Relaxed structures: CdGaAsS

In CdGaAsS, one S atom in 13 was replaced by Cl or Br. All runs used one cell of 52 atoms, in which the atoms and the lattice relaxed.

CdGaAsS (R3m), relaxed in r2SCAN+rVV10:
{"group": "R3m", "cell": {"a": 4.03, "c": 20.141}, "sites": [["As", "3a", 0, 0, 0.8701], ["Cd", "3a", 0, 0, 0.9991], ["Ga", "3a", 0, 0, 0.4988], ["S", "3a", 0, 0, 0.3835]]}

Cl substituting for S in CdGaAsS (R3m), 1 in 13, relaxed in r2SCAN:
{"group": "R3", "cell": {"a": 14.664, "c": 20.287}, "sites": [["As", "3a", 0, 0, 0.2545], ["As", "9b", 0.0261, 0.5902, 0.921], ["As", "9b", 0.051, 0.1789, 0.5857], ["As", "9b", 0.1025, 0.3598, 0.9218], ["As", "9b", 0.182, 0.1299, 0.9225], ["Cd", "3a", 0, 0, 0.3832], ["Cd", "9b", 0.0264, 0.5905, 0.0495], ["Cd", "9b", 0.0555, 0.1933, 0.7125], ["Cd", "9b", 0.1026, 0.3594, 0.0506], ["Cd", "9b", 0.1797, 0.1292, 0.0518], ["Cl", "3a", 0, 0, 0.7677], ["Ga", "3a", 0, 0, 0.8962], ["Ga", "9b", 0.025, 0.5883, 0.5512], ["Ga", "9b", 0.0513, 0.179, 0.2169], ["Ga", "9b", 0.1015, 0.3593, 0.5504], ["Ga", "9b", 0.181, 0.1295, 0.5495], ["S", "9b", 0.027, 0.591, 0.4354], ["S", "9b", 0.0508, 0.1798, 0.1014], ["S", "9b", 0.104, 0.3597, 0.4348], ["S", "9b", 0.1795, 0.1282, 0.4342]]}

Cl substituting for S in CdGaAsS (R3m), 1 in 13, relaxed in PBEsol:
{"group": "R3", "cell": {"a": 14.609, "c": 20.132}, "sites": [["As", "3a", 0, 0, 0.255], ["As", "9b", 0.0263, 0.5902, 0.9214], ["As", "9b", 0.0509, 0.1787, 0.586], ["As", "9b", 0.1026, 0.3599, 0.9222], ["As", "9b", 0.1822, 0.13, 0.9227], ["Cd", "3a", 0, 0, 0.3838], ["Cd", "9b", 0.0265, 0.5906, 0.0501], ["Cd", "9b", 0.0556, 0.1937, 0.7131], ["Cd", "9b", 0.1026, 0.3593, 0.0512], ["Cd", "9b", 0.1795, 0.129, 0.0521], ["Cl", "3a", 0, 0, 0.7673], ["Ga", "3a", 0, 0, 0.8953], ["Ga", "9b", 0.0249, 0.5882, 0.5512], ["Ga", "9b", 0.0513, 0.179, 0.2168], ["Ga", "9b", 0.1014, 0.3592, 0.5505], ["Ga", "9b", 0.1812, 0.1296, 0.5495], ["S", "9b", 0.0265, 0.5909, 0.4346], ["S", "9b", 0.0508, 0.1797, 0.1006], ["S", "9b", 0.1039, 0.3593, 0.4341], ["S", "9b", 0.1795, 0.1281, 0.4335]]}

Cl substituting for S in CdGaAsS (R3m), 1 in 13, relaxed in r2SCAN+rVV10:
{"group": "R3", "cell": {"a": 14.593, "c": 20.213}, "sites": [["As", "3a", 0, 0, 0.7455], ["As", "9b", 0.0265, 0.4358, 0.4115], ["As", "9b", 0.0522, 0.8701, 0.0774], ["As", "9b", 0.1027, 0.7432, 0.4124], ["As", "9b", 0.1787, 0.0509, 0.4143], ["Cd", "3a", 0, 0, 0.6169], ["Cd", "9b", 0.0261, 0.4356, 0.2828], ["Cd", "9b", 0.0505, 0.8706, 0.9482], ["Cd", "9b", 0.1026, 0.7427, 0.284], ["Cd", "9b", 0.1927, 0.0553, 0.2875], ["Cl", "3a", 0, 0, 0.2319], ["Ga", "3a", 0, 0, 0.1039], ["Ga", "9b", 0.0259, 0.4348, 0.7829], ["Ga", "9b", 0.0515, 0.8705, 0.4506], ["Ga", "9b", 0.1034, 0.745, 0.7821], ["Ga", "9b", 0.179, 0.0513, 0.7831], ["S", "9b", 0.0266, 0.4377, 0.8985], ["S", "9b", 0.0515, 0.872, 0.5658], ["S", "9b", 0.1027, 0.7422, 0.8979], ["S", "9b", 0.1798, 0.0507, 0.8987]]}

Cl substituting for S in CdGaAsS (R3m), 1 in 13, relaxed in HSE06:
{"group": "R3", "cell": {"a": 14.71, "c": 20.332}, "sites": [["As", "3a", 0, 0, 0.7454], ["As", "9b", 0.0264, 0.436, 0.4115], ["As", "9b", 0.0522, 0.8701, 0.0774], ["As", "9b", 0.1027, 0.7433, 0.4123], ["As", "9b", 0.179, 0.051, 0.4143], ["Cd", "3a", 0, 0, 0.6163], ["Cd", "9b", 0.026, 0.4362, 0.2823], ["Cd", "9b", 0.0504, 0.8709, 0.9477], ["Cd", "9b", 0.1027, 0.7431, 0.2834], ["Cd", "9b", 0.1938, 0.0557, 0.2872], ["Cl", "3a", 0, 0, 0.2319], ["Ga", "3a", 0, 0, 0.1043], ["Ga", "9b", 0.026, 0.4348, 0.7833], ["Ga", "9b", 0.0515, 0.8705, 0.4509], ["Ga", "9b", 0.1032, 0.7449, 0.7824], ["Ga", "9b", 0.179, 0.0513, 0.7833], ["S", "9b", 0.0263, 0.437, 0.8988], ["S", "9b", 0.0512, 0.8717, 0.566], ["S", "9b", 0.1025, 0.7423, 0.8981], ["S", "9b", 0.1797, 0.0507, 0.8987]]}

Br substituting for S in CdGaAsS (R3m), 1 in 13, relaxed in r2SCAN:
{"group": "R3", "cell": {"a": 14.68, "c": 20.324}, "sites": [["As", "3a", 0, 0, 0.9761], ["As", "9b", 0.0264, 0.436, 0.6422], ["As", "9b", 0.0525, 0.8699, 0.3074], ["As", "9b", 0.1027, 0.7433, 0.643], ["As", "9b", 0.1795, 0.0511, 0.6461], ["Br", "3a", 0, 0, 0.4643], ["Cd", "3a", 0, 0, 0.8475], ["Cd", "9b", 0.0261, 0.4371, 0.5135], ["Cd", "9b", 0.0499, 0.8704, 0.1782], ["Cd", "9b", 0.103, 0.7437, 0.5146], ["Cd", "9b", 0.1918, 0.4673, 0.1867], ["Ga", "3a", 0, 0, 0.3315], ["Ga", "9b", 0.0264, 0.4347, 0.0142], ["Ga", "9b", 0.0515, 0.8703, 0.6815], ["Ga", "9b", 0.1033, 0.7448, 0.0125], ["Ga", "9b", 0.179, 0.0512, 0.0136], ["S", "9b", 0.0257, 0.4361, 0.1296], ["S", "9b", 0.0507, 0.8714, 0.7966], ["S", "9b", 0.1015, 0.7419, 0.1283], ["S", "9b", 0.1797, 0.0503, 0.129]]}

Br substituting for S in CdGaAsS (R3m), 1 in 13, relaxed in PBEsol:
{"group": "R3", "cell": {"a": 14.624, "c": 20.169}, "sites": [["As", "3a", 0, 0, 0.2551], ["As", "9b", 0.0262, 0.5901, 0.9215], ["As", "9b", 0.0512, 0.1795, 0.585], ["As", "9b", 0.1027, 0.3598, 0.9223], ["As", "9b", 0.1829, 0.1303, 0.9236], ["Br", "3a", 0, 0, 0.7661], ["Cd", "3a", 0, 0, 0.3839], ["Cd", "9b", 0.0261, 0.5898, 0.05], ["Cd", "9b", 0.0578, 0.1993, 0.7114], ["Cd", "9b", 0.1037, 0.3593, 0.0512], ["Cd", "9b", 0.1793, 0.1293, 0.0528], ["Ga", "3a", 0, 0, 0.8987], ["Ga", "9b", 0.025, 0.5884, 0.5515], ["Ga", "9b", 0.0512, 0.1789, 0.2171], ["Ga", "9b", 0.1014, 0.3598, 0.5499], ["Ga", "9b", 0.1813, 0.1298, 0.5493], ["S", "9b", 0.0259, 0.5914, 0.435], ["S", "9b", 0.0504, 0.1797, 0.1009], ["S", "9b", 0.1027, 0.3587, 0.4337], ["S", "9b", 0.1793, 0.1285, 0.4334]]}

Br substituting for S in CdGaAsS (R3m), 1 in 13, relaxed in r2SCAN+rVV10:
{"group": "R3", "cell": {"a": 14.609, "c": 20.251}, "sites": [["As", "3a", 0, 0, 0.3316], ["As", "9b", 0.0261, 0.59, 0.998], ["As", "9b", 0.0511, 0.1794, 0.6616], ["As", "9b", 0.1026, 0.3597, 0.9989], ["As", "9b", 0.1828, 0.1302, 0.0004], ["Br", "3a", 0, 0, 0.8436], ["Cd", "3a", 0, 0, 0.4601], ["Cd", "9b", 0.026, 0.5897, 0.1262], ["Cd", "9b", 0.0578, 0.199, 0.7877], ["Cd", "9b", 0.1035, 0.3594, 0.1275], ["Cd", "9b", 0.1796, 0.1298, 0.1295], ["Ga", "3a", 0, 0, 0.9762], ["Ga", "9b", 0.0251, 0.5885, 0.6286], ["Ga", "9b", 0.0512, 0.179, 0.2941], ["Ga", "9b", 0.1014, 0.3597, 0.6269], ["Ga", "9b", 0.1812, 0.1297, 0.6262], ["S", "9b", 0.0265, 0.5917, 0.5128], ["S", "9b", 0.0502, 0.1797, 0.1786], ["S", "9b", 0.1031, 0.3592, 0.5114], ["S", "9b", 0.1793, 0.1286, 0.511]]}

Br substituting for S in CdGaAsS (R3m), 1 in 13, relaxed in HSE06:
{"group": "R3", "cell": {"a": 14.727, "c": 20.366}, "sites": [["As", "3a", 0, 0, 0.7452], ["As", "9b", 0.0263, 0.4361, 0.4114], ["As", "9b", 0.0525, 0.8699, 0.0766], ["As", "9b", 0.1028, 0.7434, 0.4122], ["As", "9b", 0.1796, 0.0512, 0.4152], ["Br", "3a", 0, 0, 0.2333], ["Cd", "3a", 0, 0, 0.6163], ["Cd", "9b", 0.026, 0.4372, 0.2823], ["Cd", "9b", 0.05, 0.8706, 0.9471], ["Cd", "9b", 0.103, 0.7437, 0.2834], ["Cd", "9b", 0.1917, 0.4672, 0.9555], ["Ga", "3a", 0, 0, 0.1011], ["Ga", "9b", 0.0265, 0.4347, 0.7837], ["Ga", "9b", 0.0515, 0.8703, 0.451], ["Ga", "9b", 0.1032, 0.7448, 0.7821], ["Ga", "9b", 0.179, 0.0512, 0.7831], ["S", "9b", 0.0255, 0.4359, 0.8991], ["S", "9b", 0.0506, 0.8713, 0.5661], ["S", "9b", 0.1015, 0.742, 0.8978], ["S", "9b", 0.1797, 0.0504, 0.8984]]}
